Relaxed structures from a DFT study of Nd in place of Al at the 180° domain wall on (11-20) in wurtzite AlN

They can include metastable forms and reference structures, such as a clean host or a free molecule. Learned potentials proposed many of the starting structures, and made any amorphous part.

The defect with the wall at one place (Al119N120Nd), relaxed in r2SCAN+rVV10:
240
Lattice="9.9454 0 0 0 10.7515 0 -0.0003 2.6871 23.3518" pbc="T T T"
N 2.795 2.966 0.825
Al 4.709 2.978 0.83
N 7.764 2.97 0.83
Al 9.678 2.98 0.842
N 0.309 4.74 0.822
Al 2.223 4.728 0.826
N 5.278 4.741 0.82
Al 7.192 4.731 0.828
N 2.795 8.341 0.821
N 7.766 8.344 0.823
Al 4.709 8.354 0.827
Al 9.68 8.355 0.83
N 0.31 10.114 0.829
Al 2.224 10.103 0.83
N 5.279 10.116 0.823
Al 7.194 10.105 0.829
Al 4.695 0.272 2.347
Al 9.668 0.272 2.349
Al 2.209 2.059 2.348
Al 4.694 5.648 2.344
Al 9.667 5.649 2.343
N 2.805 5.651 2.348
N 7.777 5.652 2.349
Al 2.209 7.435 2.345
Al 7.181 7.436 2.346
N 2.806 0.274 2.352
N 7.778 0.276 2.352
N 0.32 2.055 2.357
N 5.291 2.056 2.353
Al 7.179 2.059 2.35
N 0.319 7.432 2.351
N 5.291 7.433 2.35
N 2.801 2.958 3.898
Al 4.697 2.959 3.899
N 7.773 2.958 3.899
Al 9.67 2.959 3.899
N 0.314 4.749 3.889
Al 2.211 4.748 3.893
N 5.287 4.749 3.894
Al 7.184 4.749 3.894
N 2.801 8.333 3.897
Al 4.697 8.335 3.897
N 7.773 8.334 3.896
Al 9.67 8.335 3.896
N 0.314 10.125 3.898
Al 2.211 10.123 3.898
N 5.287 10.125 3.898
Al 7.184 10.124 3.898
N 0.319 2.054 5.441
Al 2.208 2.057 5.448
N 5.292 2.055 5.444
Al 7.181 2.06 5.449
Al 4.695 5.649 5.443
Al 9.668 5.649 5.436
N 2.808 5.652 5.437
N 7.777 5.652 5.439
N 0.319 7.432 5.441
Al 2.209 7.435 5.448
N 5.292 7.433 5.444
Al 7.181 7.436 5.447
N 2.806 11.025 5.444
Al 4.695 11.023 5.449
N 7.777 11.027 5.444
Al 9.668 11.023 5.447
N 0.318 4.736 6.945
N 2.796 2.962 6.973
Al 4.709 2.975 6.968
N 7.765 2.97 6.971
Al 9.68 2.978 6.959
Al 2.231 4.725 6.957
N 5.275 4.739 6.967
Al 7.19 4.731 6.96
N 2.794 8.341 6.973
N 7.766 8.345 6.97
Al 4.709 8.354 6.968
Al 9.679 8.356 6.963
N 0.31 10.114 6.967
Al 2.224 10.103 6.967
N 5.279 10.117 6.974
Al 7.193 10.106 6.967
Al 2.896 2.037 8.606
Al 7.868 2.042 8.603
N 9.782 2.044 8.584
N 4.81 2.052 8.603
Al 0.413 5.671 8.561
N 2.327 5.655 8.591
Al 5.377 5.666 8.598
N 7.288 5.659 8.587
Al 2.897 7.417 8.607
N 4.809 7.43 8.603
Al 7.865 7.418 8.601
N 9.781 7.429 8.593
Al 0.407 11.035 8.599
N 2.324 11.026 8.603
Al 5.382 11.041 8.608
N 7.295 11.031 8.6
N 9.771 4.743 10.049
Al 0.418 2.959 10.1
N 2.31 2.961 10.128
Al 5.395 2.962 10.127
N 7.286 2.966 10.129
Al 2.906 4.745 10.117
N 4.792 4.745 10.121
Al 7.885 4.75 10.104
Al 0.422 8.327 10.121
N 2.311 8.332 10.136
Al 5.395 8.335 10.128
N 7.286 8.337 10.127
Al 2.912 10.117 10.126
N 4.799 10.118 10.132
Al 7.879 10.12 10.124
N 9.77 10.105 10.117
N 9.777 2.022 11.624
Al 0.41 5.621 11.595
N 7.275 5.664 11.641
Al 0.428 11.018 11.647
Al 2.904 2.06 11.678
N 4.796 2.06 11.676
Al 7.883 2.051 11.671
N 2.32 5.635 11.691
Al 5.401 5.658 11.655
Al 2.896 7.436 11.693
N 4.791 7.442 11.685
Al 7.882 7.442 11.68
N 9.788 7.435 11.695
N 2.323 11.017 11.679
Al 5.388 11.022 11.681
N 7.281 11.019 11.672
N 9.654 4.591 12.951
Al 0.408 2.9 13.168
Al 5.401 2.925 13.235
N 7.276 2.911 13.235
N 2.319 2.968 13.236
Al 3.013 4.734 13.21
N 4.897 4.733 13.209
Al 7.81 4.712 13.169
Al 0.41 8.421 13.222
Al 5.401 8.357 13.217
N 7.277 8.36 13.204
Al 2.903 10.137 13.242
N 4.797 10.14 13.24
Al 7.881 10.144 13.229
N 9.778 10.198 13.211
N 2.32 8.334 13.255
Al 2.895 2.07 14.799
N 4.792 2.062 14.799
Al 7.882 2.06 14.799
N 9.787 2.096 14.799
Nd 0.393 5.639 14.798
N 2.676 5.645 14.798
Al 5.397 5.646 14.799
N 7.37 5.644 14.799
Al 3.013 7.474 14.799
N 4.897 7.479 14.799
Al 7.811 7.519 14.799
N 9.657 7.766 14.799
Al 0.412 11.042 14.799
N 2.31 11.028 14.799
Al 5.392 11.022 14.799
N 7.295 11.015 14.799
N 2.32 8.334 16.342
Al 0.409 2.901 16.429
Al 5.401 2.925 16.363
N 7.276 2.91 16.362
N 2.319 2.968 16.362
Al 3.014 4.734 16.386
N 4.897 4.733 16.388
Al 7.81 4.711 16.427
Al 0.41 8.421 16.375
Al 5.402 8.357 16.38
N 7.277 8.359 16.394
Al 2.903 10.137 16.355
N 4.797 10.14 16.358
Al 7.882 10.144 16.368
N 9.778 10.198 16.387
N 9.654 4.591 16.646
N 2.32 5.636 17.905
Al 5.401 5.657 17.944
Al 2.896 7.437 17.906
N 4.792 7.441 17.912
Al 7.882 7.443 17.919
N 9.788 7.434 17.902
N 2.323 11.018 17.918
Al 5.388 11.021 17.919
N 7.281 11.019 17.925
Al 2.904 12.812 17.922
N 4.796 12.81 17.921
Al 7.882 12.803 17.928
Al 0.41 5.62 18.003
N 7.275 5.665 17.957
Al 0.428 11.017 17.953
N 9.777 12.772 17.973
Al 0.416 2.957 19.493
N 2.314 2.957 19.471
Al 5.392 2.96 19.466
N 7.29 2.961 19.471
Al 2.904 4.747 19.474
N 4.797 4.75 19.479
N 9.778 4.748 19.55
Al 7.884 4.752 19.488
Al 0.42 8.324 19.472
N 2.315 8.328 19.464
Al 5.393 8.332 19.465
N 7.291 8.331 19.474
Al 2.909 10.119 19.467
N 4.803 10.122 19.469
Al 7.877 10.121 19.47
N 9.775 10.108 19.484
Al 5.394 5.647 21.03
N 2.317 5.651 21.025
N 7.281 5.651 21.034
Al 2.911 7.435 21.02
N 4.8 7.433 21.015
Al 7.88 7.433 21.027
N 9.771 7.431 21.024
Al 0.422 11.018 21.029
N 2.313 11.023 21.014
Al 5.396 11.023 21.02
N 7.285 11.025 21.018
Al 2.909 12.808 21.023
N 4.799 12.808 21.015
Al 7.881 12.81 21.025
N 9.77 12.801 21.034
Al 0.429 5.651 21.067
N 2.324 2.964 22.547
Al 5.382 2.976 22.541
N 7.295 2.966 22.549
Al 2.898 4.725 22.546
N 2.324 8.342 22.544
N 7.295 8.344 22.548
Al 0.409 8.356 22.544
Al 5.382 8.354 22.539
Al 2.896 10.104 22.54
N 4.81 10.116 22.544
Al 7.868 10.105 22.542
Al 0.408 2.975 22.552
N 4.81 4.738 22.551
Al 7.868 4.728 22.552
N 9.784 4.736 22.575
N 9.782 10.115 22.552

The defect with the wall at one place (Al119N120Nd), relaxed in r2SCAN+rVV10:
240
Lattice="9.9454 0 0 0 10.7515 0 -0.0003 2.6871 23.3518" pbc="T T T"
N 2.805 2.968 0.806
Al 4.718 2.978 0.814
N 7.777 2.963 0.809
Al 9.693 2.972 0.804
N 0.318 4.732 0.789
Al 2.232 4.73 0.808
N 5.29 4.74 0.809
Al 7.204 4.726 0.812
N 2.812 8.347 0.792
N 7.773 8.344 0.796
Al 4.723 8.355 0.803
Al 9.687 8.36 0.767
N 0.319 10.117 0.799
Al 2.235 10.106 0.807
N 5.291 10.118 0.808
Al 7.203 10.105 0.813
N 2.814 0.274 2.332
Al 4.705 0.272 2.333
N 7.79 0.269 2.342
N 0.33 2.042 2.323
Al 2.221 2.057 2.329
N 5.301 2.055 2.337
Al 7.188 2.054 2.332
N 7.79 5.65 2.334
Al 9.682 5.647 2.305
N 2.814 5.654 2.335
Al 4.705 5.65 2.333
N 0.328 7.431 2.255
Al 2.215 7.439 2.31
N 5.308 7.434 2.327
Al 7.194 7.434 2.323
Al 9.678 11.016 2.326
N 0.323 4.71 3.83
Al 9.69 8.309 3.801
N 2.825 8.353 3.846
N 2.819 2.956 3.878
Al 4.712 2.959 3.887
N 7.777 2.954 3.885
Al 9.672 2.954 3.853
Al 2.217 4.739 3.877
N 5.304 4.748 3.882
Al 7.196 4.748 3.884
Al 4.699 8.346 3.861
N 7.78 8.324 3.897
N 0.312 10.123 3.9
Al 2.218 10.13 3.886
N 5.309 10.131 3.89
Al 7.204 10.125 3.899
N 0.446 7.28 5.157
N 0.322 2.134 5.417
Al 2.219 2.081 5.435
N 5.303 2.077 5.446
Al 7.197 2.074 5.448
N 2.824 5.599 5.441
Al 4.699 5.613 5.44
Al 9.692 5.589 5.374
N 7.781 5.657 5.441
Al 2.29 7.401 5.375
N 5.203 7.421 5.415
Al 7.087 7.423 5.416
N 2.823 11.048 5.41
Al 4.699 11.045 5.423
Al 9.69 11.109 5.428
N 7.78 11.022 5.461
N 2.805 2.952 7.005
Al 4.708 2.959 7.005
N 7.789 2.965 7.005
Al 9.687 2.979 7.005
Al 2.218 4.748 7.005
N 0.313 4.785 7.005
N 5.308 4.75 7.005
Al 7.205 4.759 7.005
N 2.73 8.333 7.005
Al 4.702 8.334 7.005
N 7.423 8.333 7.004
Nd 9.706 8.327 7.005
Al 2.288 10.207 7.005
N 5.202 10.167 7.005
Al 7.086 10.162 7.005
N 0.443 10.454 7.005
N 7.78 11.022 8.548
N 0.321 2.135 8.593
Al 2.218 2.08 8.574
N 5.303 2.077 8.564
Al 7.197 2.074 8.561
N 2.824 5.599 8.568
Al 4.699 5.613 8.569
Al 9.691 5.589 8.635
N 7.781 5.657 8.568
Al 2.29 7.4 8.633
N 5.202 7.421 8.595
Al 7.086 7.422 8.592
N 2.823 11.048 8.6
Al 4.698 11.045 8.586
Al 9.689 11.109 8.581
N 0.446 7.28 8.852
N 2.819 2.956 10.131
Al 4.712 2.958 10.125
N 7.777 2.954 10.124
Al 2.217 4.74 10.135
N 5.304 4.747 10.127
Al 7.196 4.749 10.128
N 7.779 8.324 10.111
N 0.311 10.122 10.108
Al 2.217 10.131 10.126
N 5.308 10.13 10.118
Al 7.204 10.125 10.112
Al 9.672 2.953 10.159
N 0.323 4.709 10.179
Al 4.699 8.345 10.15
Al 9.689 8.309 10.209
N 2.825 8.353 10.163
N 0.325 2.045 11.69
Al 2.223 2.058 11.676
N 5.296 2.059 11.675
Al 7.191 2.056 11.673
N 2.81 5.649 11.677
Al 4.708 5.648 11.672
N 7.785 5.646 11.677
Al 9.684 5.645 11.699
Al 2.216 7.44 11.694
N 5.303 7.438 11.685
Al 7.196 7.436 11.68
N 2.809 11.019 11.68
Al 4.707 11.021 11.671
N 7.784 11.016 11.67
Al 9.68 11.013 11.678
N 0.322 7.436 11.756
N 2.815 2.962 13.224
Al 4.704 2.96 13.226
N 7.787 2.959 13.22
Al 9.678 2.955 13.235
N 0.33 4.738 13.24
Al 2.219 4.747 13.231
N 5.301 4.745 13.221
Al 7.191 4.745 13.228
N 2.819 8.339 13.239
Al 4.706 8.336 13.236
N 7.783 8.34 13.231
N 0.328 10.119 13.23
Al 2.22 10.121 13.232
N 5.3 10.121 13.221
Al 7.189 10.123 13.226
Al 9.671 8.339 13.273
Al 2.232 2.042 14.748
Al 7.204 2.041 14.746
Al 4.718 5.665 14.747
Al 4.718 11.043 14.745
N 7.776 11.03 14.75
Al 9.69 11.044 14.75
N 0.318 2.052 14.758
N 5.29 2.053 14.75
N 2.804 5.655 14.754
N 7.776 5.652 14.753
Al 9.691 5.663 14.757
N 0.316 7.424 14.78
Al 2.231 7.417 14.758
N 5.29 7.426 14.757
Al 7.201 7.414 14.752
N 2.804 11.032 14.754
Al 0.42 2.979 16.388
N 2.334 2.968 16.381
Al 5.391 2.978 16.384
N 7.305 2.965 16.379
Al 2.906 4.729 16.387
N 4.82 4.74 16.38
Al 7.876 4.727 16.387
N 9.79 4.738 16.387
N 2.336 8.345 16.388
N 7.305 8.342 16.382
Al 0.422 8.356 16.4
Al 5.391 8.354 16.388
Al 2.908 10.106 16.385
N 4.822 10.117 16.378
Al 7.877 10.104 16.383
N 9.791 10.116 16.38
Al 2.919 2.06 17.903
Al 0.432 5.648 17.906
Al 5.405 5.647 17.904
N 2.322 5.651 17.909
N 7.294 5.65 17.909
Al 2.92 7.435 17.908
N 4.809 7.432 17.91
Al 7.891 7.434 17.906
N 9.78 7.431 17.915
Al 0.433 11.025 17.9
N 2.322 11.028 17.907
Al 5.405 11.024 17.902
N 7.294 11.026 17.905
N 4.809 12.808 17.908
Al 7.891 12.81 17.903
N 9.781 12.808 17.909
N 9.786 10.125 19.447
Al 0.43 2.959 19.454
N 2.327 2.958 19.454
Al 5.403 2.959 19.454
N 7.299 2.957 19.454
Al 2.916 4.748 19.455
N 4.813 4.749 19.455
Al 7.889 4.747 19.455
N 9.786 4.749 19.455
Al 0.43 8.335 19.456
N 2.327 8.334 19.457
Al 5.403 8.335 19.456
N 7.299 8.333 19.456
Al 2.917 10.124 19.452
N 4.812 10.125 19.451
Al 7.889 10.123 19.451
Al 0.432 5.648 21.005
Al 5.405 5.647 21.006
N 7.294 5.649 21.002
N 2.322 5.651 21.002
Al 2.919 7.435 21.006
N 4.808 7.431 21.002
Al 7.892 7.433 21.006
N 9.781 7.43 20.998
Al 0.433 11.024 20.993
N 2.323 11.027 20.996
Al 5.405 11.024 21.001
N 7.292 11.027 20.995
Al 2.919 12.812 21.004
N 4.809 12.809 21.002
Al 7.891 12.81 21.005
N 9.781 12.808 20.999
Al 0.421 2.98 22.52
N 2.334 2.969 22.527
Al 5.391 2.978 22.526
N 7.306 2.965 22.531
Al 2.907 4.73 22.525
N 4.821 4.741 22.532
Al 7.876 4.727 22.524
N 9.79 4.738 22.524
N 2.335 8.345 22.528
N 7.304 8.337 22.53
Al 0.42 8.354 22.517
Al 5.391 8.351 22.526
Al 2.91 10.106 22.517
N 4.825 10.114 22.524
Al 7.869 10.101 22.515
N 9.782 10.112 22.503

The defect with the wall at one place (Al119N120Nd), relaxed in r2SCAN+rVV10:
240
Lattice="9.9454 0 0 0 10.7515 0 -0.0003 2.6871 23.3518" pbc="T T T"
N 2.796 2.966 0.814
Al 4.71 2.978 0.82
N 7.768 2.967 0.814
Al 9.682 2.979 0.819
N 0.31 4.739 0.816
Al 2.224 4.728 0.82
N 5.281 4.74 0.815
Al 7.195 4.729 0.821
N 2.796 8.342 0.816
N 7.767 8.343 0.817
Al 4.71 8.353 0.821
Al 9.682 8.354 0.822
N 0.31 10.114 0.806
Al 2.224 10.104 0.816
N 5.281 10.115 0.811
Al 7.194 10.104 0.816
N 2.808 0.275 2.337
Al 4.696 0.272 2.334
N 7.779 0.276 2.336
Al 9.668 0.273 2.324
N 0.321 2.056 2.34
Al 2.211 2.058 2.337
N 5.293 2.056 2.344
Al 7.182 2.06 2.337
N 2.807 5.649 2.343
Al 4.697 5.647 2.34
Al 9.669 5.647 2.337
N 7.779 5.65 2.344
N 0.321 7.43 2.34
Al 2.211 7.433 2.338
N 5.293 7.431 2.344
Al 7.182 7.434 2.339
N 2.803 2.957 3.889
Al 4.7 2.958 3.892
N 7.774 2.958 3.889
Al 9.671 2.96 3.885
N 0.316 4.748 3.886
Al 2.212 4.747 3.889
N 5.29 4.749 3.891
Al 7.186 4.749 3.891
N 2.803 8.331 3.89
Al 4.7 8.332 3.891
N 7.775 8.332 3.889
Al 9.672 8.332 3.883
N 0.317 10.122 3.864
Al 2.213 10.122 3.882
N 5.29 10.123 3.883
Al 7.185 10.123 3.881
N 0.32 2.053 5.428
Al 2.209 2.055 5.437
N 5.294 2.057 5.442
Al 7.184 2.061 5.441
N 2.809 5.647 5.435
Al 4.698 5.645 5.443
N 7.778 5.649 5.442
Al 9.669 5.644 5.439
N 0.319 7.427 5.426
Al 2.208 7.431 5.439
N 5.295 7.429 5.439
Al 7.185 7.436 5.443
N 2.814 11.027 5.425
Al 4.699 11.024 5.43
N 7.778 11.028 5.424
Al 9.669 11.023 5.403
Al 9.683 8.36 6.946
N 0.338 10.112 6.89
Al 2.242 10.1 6.946
Al 7.187 10.112 6.946
N 2.786 2.954 6.97
Al 4.698 2.971 6.967
N 7.777 2.967 6.965
Al 9.688 2.97 6.957
N 0.322 4.724 6.951
Al 2.234 4.721 6.956
N 5.274 4.732 6.97
Al 7.191 4.725 6.964
N 2.796 8.334 6.966
Al 4.709 8.348 6.962
N 7.767 8.353 6.966
N 5.269 10.114 6.955
N 9.787 7.383 8.541
Al 0.388 11.019 8.509
Al 2.877 2.038 8.614
N 4.788 2.056 8.609
Al 7.871 2.052 8.604
N 9.795 2.053 8.613
N 2.333 5.644 8.594
Al 0.421 5.655 8.57
Al 5.375 5.663 8.603
N 7.285 5.653 8.593
Al 2.895 7.411 8.6
N 4.802 7.423 8.597
Al 7.876 7.407 8.591
N 2.319 11.014 8.606
Al 5.384 11.056 8.579
N 7.27 11.06 8.563
N 9.641 9.96 9.829
Al 0.412 3.044 10.118
Al 5.402 2.982 10.112
N 7.271 2.989 10.103
Al 2.905 4.756 10.136
N 4.792 4.758 10.14
Al 7.883 4.767 10.124
N 9.773 4.815 10.11
Al 0.411 8.279 10.056
N 2.313 8.346 10.132
Al 5.402 8.302 10.128
N 7.27 8.29 10.131
Al 3.011 10.107 10.101
N 4.888 10.104 10.107
Al 7.808 10.085 10.057
N 2.312 2.959 10.154
Al 3.011 2.095 11.697
N 4.895 2.102 11.696
Al 7.81 2.142 11.697
N 9.657 2.384 11.695
Al 5.391 5.646 11.697
N 7.294 5.64 11.695
Al 0.411 5.668 11.696
N 2.309 5.651 11.694
Al 2.894 7.445 11.696
N 4.79 7.438 11.694
Al 7.881 7.436 11.695
N 9.785 7.474 11.692
Nd 0.389 11.008 11.683
N 2.671 11.019 11.693
Al 5.394 11.021 11.696
N 7.367 11.018 11.692
N 2.319 2.958 13.239
Al 0.409 3.043 13.27
Al 5.4 2.981 13.276
N 7.275 2.983 13.29
Al 2.902 4.761 13.251
N 4.796 4.764 13.255
Al 7.881 4.768 13.264
N 9.777 4.821 13.283
Al 0.407 8.277 13.323
N 2.318 8.343 13.258
Al 5.399 8.301 13.258
N 7.275 8.287 13.258
Al 3.01 10.11 13.281
N 4.894 10.108 13.284
Al 7.809 10.088 13.322
N 9.654 9.97 13.538
Al 2.895 2.061 14.802
N 4.791 2.065 14.809
Al 7.881 2.066 14.815
N 9.787 2.058 14.799
Al 0.427 5.641 14.847
N 2.322 5.642 14.814
Al 5.387 5.646 14.815
N 7.28 5.643 14.821
Al 2.903 7.436 14.817
N 4.796 7.434 14.817
Al 7.881 7.427 14.824
N 2.32 11.012 14.801
Al 5.399 11.032 14.839
N 9.776 7.397 14.867
Al 0.41 10.997 14.896
N 7.274 11.04 14.851
Al 0.419 2.949 16.37
N 2.314 2.953 16.359
Al 5.392 2.956 16.363
N 7.29 2.956 16.369
Al 2.908 4.744 16.364
N 4.803 4.745 16.364
Al 7.876 4.746 16.367
N 9.774 4.732 16.378
Al 0.415 8.332 16.389
N 2.314 8.334 16.366
Al 5.391 8.335 16.364
N 7.289 8.337 16.366
Al 2.903 10.124 16.371
N 4.796 10.125 16.374
Al 7.883 10.128 16.385
N 9.777 10.123 16.442
Al 2.907 2.062 17.913
N 4.803 2.061 17.913
Al 0.418 5.64 17.922
N 2.317 5.644 17.912
Al 5.392 5.644 17.913
N 7.289 5.646 17.915
Al 2.905 7.435 17.915
N 4.803 7.436 17.913
Al 7.878 7.436 17.918
N 9.774 7.429 17.931
N 2.32 11.024 17.922
Al 5.39 11.021 17.922
N 7.284 11.022 17.93
Al 7.877 12.811 17.919
N 9.775 12.81 17.922
Al 0.424 11.024 17.958
Al 0.42 2.959 19.465
N 2.317 2.958 19.462
Al 5.393 2.958 19.461
N 7.289 2.958 19.466
Al 2.907 4.748 19.461
N 4.803 4.749 19.463
Al 7.879 4.748 19.463
N 9.775 4.747 19.47
Al 0.419 8.332 19.472
N 2.317 8.332 19.465
Al 5.393 8.332 19.462
N 7.289 8.332 19.467
Al 2.909 10.122 19.467
N 4.803 10.123 19.47
Al 7.878 10.123 19.472
N 9.775 10.121 19.491
Al 0.424 5.647 21.018
N 2.314 5.649 21.01
Al 5.396 5.647 21.015
N 7.285 5.65 21.011
Al 2.91 7.433 21.016
N 4.8 7.431 21.011
Al 7.882 7.433 21.018
N 9.772 7.429 21.018
Al 0.425 11.024 21.03
N 2.314 11.026 21.015
Al 5.396 11.023 21.019
N 7.285 11.026 21.017
Al 2.911 12.81 21.014
N 4.8 12.807 21.008
Al 7.882 12.81 21.016
N 9.772 12.807 21.012
Al 0.411 2.979 22.531
N 2.326 2.967 22.536
Al 5.382 2.978 22.531
N 7.296 2.967 22.538
Al 2.898 4.728 22.533
N 4.811 4.74 22.538
Al 7.869 4.728 22.534
N 9.783 4.739 22.54
N 2.325 8.341 22.54
N 7.296 8.341 22.541
Al 0.41 8.352 22.537
Al 5.383 8.352 22.534
Al 2.898 10.103 22.536
N 4.811 10.114 22.541
Al 7.869 10.103 22.538
N 9.783 10.113 22.547

The defect with the wall at one place (Al119N120Nd), relaxed in r2SCAN+rVV10:
240
Lattice="9.9454 0 0 0 10.7515 0 -0.0003 2.6871 23.3518" pbc="T T T"
N 2.793 2.966 0.814
Al 4.707 2.979 0.819
N 7.766 2.968 0.812
Al 9.68 2.979 0.819
N 0.308 4.739 0.816
Al 2.222 4.728 0.821
N 5.279 4.74 0.814
Al 7.193 4.729 0.819
N 2.794 8.342 0.815
N 7.765 8.344 0.816
Al 4.708 8.354 0.82
Al 9.679 8.354 0.822
N 0.308 10.115 0.807
Al 2.222 10.104 0.817
N 5.278 10.116 0.809
Al 7.192 10.104 0.814
N 2.804 0.275 2.339
Al 4.692 0.273 2.331
N 7.776 0.277 2.333
Al 9.665 0.273 2.325
N 0.317 2.057 2.341
Al 2.207 2.059 2.337
N 5.289 2.057 2.341
Al 7.179 2.06 2.334
N 2.804 5.649 2.344
Al 4.693 5.648 2.337
Al 9.666 5.648 2.336
N 7.776 5.651 2.341
N 0.318 7.43 2.341
Al 2.207 7.434 2.337
N 5.29 7.432 2.342
Al 7.179 7.434 2.337
N 2.798 2.957 3.89
Al 4.695 2.959 3.89
N 7.77 2.96 3.884
Al 9.667 2.96 3.888
N 0.313 4.748 3.885
Al 2.21 4.748 3.892
N 5.285 4.749 3.889
Al 7.181 4.75 3.889
N 2.8 8.332 3.889
Al 4.696 8.333 3.889
N 7.772 8.335 3.886
Al 9.669 8.332 3.886
N 0.315 10.121 3.866
Al 2.21 10.123 3.887
N 5.284 10.124 3.879
Al 7.18 10.125 3.877
N 0.309 2.06 5.434
Al 2.206 2.058 5.437
N 5.282 2.062 5.439
Al 7.181 2.063 5.43
N 2.798 5.643 5.443
Al 4.695 5.646 5.436
N 7.772 5.648 5.435
Al 9.67 5.643 5.431
N 0.31 7.434 5.431
Al 2.206 7.435 5.435
N 5.289 7.435 5.435
Al 7.186 7.438 5.435
N 2.798 11.022 5.434
Al 4.69 11.024 5.421
N 7.771 11.025 5.416
Al 9.669 11.022 5.4
N 0.323 10.127 6.93
N 2.79 2.95 6.996
Al 4.679 2.962 6.987
N 7.778 2.967 6.974
Al 9.668 2.95 6.992
N 0.317 4.729 6.975
Al 2.205 4.739 6.994
N 5.286 4.743 6.984
Al 7.176 4.748 6.982
N 2.807 8.338 6.98
Al 4.692 8.335 6.982
N 7.778 8.343 6.988
Al 9.673 8.342 6.985
Al 2.213 10.125 6.993
N 5.283 10.117 6.958
Al 7.163 10.124 6.956
Al 9.608 11.027 8.418
N 0.298 2.036 8.542
Al 2.227 2.02 8.533
N 5.26 2.077 8.519
Al 7.172 2.073 8.498
N 2.799 5.64 8.52
Al 4.707 5.659 8.513
N 7.763 5.655 8.503
Al 9.677 5.669 8.477
N 0.346 7.392 8.466
Al 2.246 7.407 8.501
N 5.268 7.424 8.51
Al 7.185 7.41 8.505
N 2.83 11.013 8.528
Al 4.756 11.049 8.49
N 7.692 11.06 8.472
N 9.647 9.931 9.874
Al 5.392 3.011 10.146
N 7.283 3.004 10.121
Al 0.402 3.068 10.138
N 9.798 4.823 10.127
Al 0.398 8.278 10.098
Al 3.031 10.07 10.142
N 4.934 10.108 10.114
Al 7.782 10.069 10.08
N 2.327 2.959 10.169
Al 2.892 4.738 10.166
N 4.804 4.762 10.164
Al 7.881 4.756 10.154
N 2.333 8.343 10.152
Al 5.391 8.314 10.162
N 7.276 8.287 10.161
Al 3.017 2.088 11.69
N 4.894 2.098 11.697
Al 7.816 2.143 11.69
N 9.655 2.389 11.695
N 2.31 5.65 11.701
Al 5.399 5.649 11.698
N 7.295 5.644 11.7
Al 0.42 5.665 11.7
Al 2.899 7.437 11.697
N 4.788 7.434 11.702
Al 7.889 7.433 11.698
N 9.786 7.461 11.705
Nd 0.397 11.019 11.671
N 2.675 11.013 11.694
Al 5.41 11.026 11.693
N 7.368 11.026 11.694
N 2.323 2.952 13.237
Al 0.413 3.042 13.272
Al 5.403 2.98 13.279
N 7.277 2.982 13.288
Al 2.907 4.756 13.256
N 4.801 4.763 13.257
Al 7.884 4.765 13.268
N 9.781 4.818 13.286
Al 0.413 8.278 13.327
N 2.322 8.339 13.261
Al 5.404 8.302 13.264
N 7.279 8.288 13.261
Al 3.013 10.106 13.285
N 4.898 10.11 13.282
Al 7.818 10.088 13.321
N 9.663 9.972 13.53
Al 2.898 2.059 14.802
N 4.794 2.064 14.809
Al 7.884 2.065 14.814
N 9.79 2.057 14.799
Al 0.43 5.64 14.85
N 2.325 5.639 14.816
Al 5.39 5.645 14.817
N 7.283 5.643 14.823
Al 2.906 7.434 14.819
N 4.799 7.433 14.819
Al 7.885 7.427 14.825
N 2.323 11.01 14.803
Al 5.403 11.031 14.838
N 9.779 7.396 14.869
Al 0.413 10.996 14.893
N 7.278 11.039 14.85
Al 0.421 2.947 16.37
N 2.317 2.951 16.359
Al 5.394 2.955 16.363
N 7.293 2.955 16.368
Al 2.91 4.742 16.366
N 4.805 4.744 16.366
Al 7.878 4.745 16.368
N 9.776 4.731 16.38
Al 0.417 8.332 16.39
N 2.316 8.332 16.368
Al 5.394 8.334 16.365
N 7.292 8.336 16.367
Al 2.905 10.123 16.372
N 4.799 10.124 16.373
Al 7.885 10.127 16.384
N 9.78 10.122 16.441
Al 2.909 2.061 17.913
Al 0.42 5.639 17.923
N 2.318 5.643 17.913
Al 5.394 5.644 17.914
N 7.29 5.645 17.916
Al 2.907 7.434 17.917
N 4.804 7.435 17.914
Al 7.879 7.436 17.919
N 9.775 7.428 17.932
N 2.321 11.023 17.922
Al 5.391 11.02 17.922
N 7.286 11.022 17.929
N 4.804 12.811 17.913
Al 7.878 12.81 17.919
N 9.777 12.809 17.922
Al 0.425 11.023 17.957
Al 0.421 2.959 19.465
N 2.318 2.957 19.462
Al 5.394 2.958 19.461
N 7.29 2.958 19.465
Al 2.908 4.747 19.462
N 4.804 4.748 19.463
Al 7.879 4.748 19.463
N 9.776 4.746 19.471
Al 0.42 8.331 19.473
N 2.318 8.332 19.466
Al 5.393 8.332 19.463
N 7.29 8.332 19.467
Al 2.909 10.122 19.468
N 4.804 10.122 19.469
Al 7.879 10.123 19.472
N 9.776 10.12 19.491
Al 0.423 5.647 21.019
N 2.313 5.649 21.01
Al 5.396 5.647 21.015
N 7.285 5.649 21.011
Al 2.91 7.433 21.017
N 4.799 7.431 21.011
Al 7.882 7.433 21.018
N 9.771 7.429 21.018
Al 0.424 11.023 21.03
N 2.314 11.025 21.015
Al 5.396 11.023 21.018
N 7.284 11.026 21.017
Al 2.91 12.809 21.014
N 4.799 12.807 21.008
Al 7.882 12.809 21.016
N 9.772 12.807 21.012
Al 0.41 2.978 22.531
N 2.325 2.966 22.537
Al 5.381 2.978 22.53
N 7.295 2.967 22.536
Al 2.896 4.728 22.533
N 4.809 4.74 22.538
Al 7.868 4.728 22.533
N 9.782 4.739 22.541
N 2.324 8.341 22.54
N 7.295 8.342 22.539
Al 0.409 8.352 22.537
Al 5.381 8.353 22.534
Al 2.896 10.102 22.536
N 4.809 10.114 22.54
Al 7.868 10.103 22.537
N 9.782 10.113 22.547
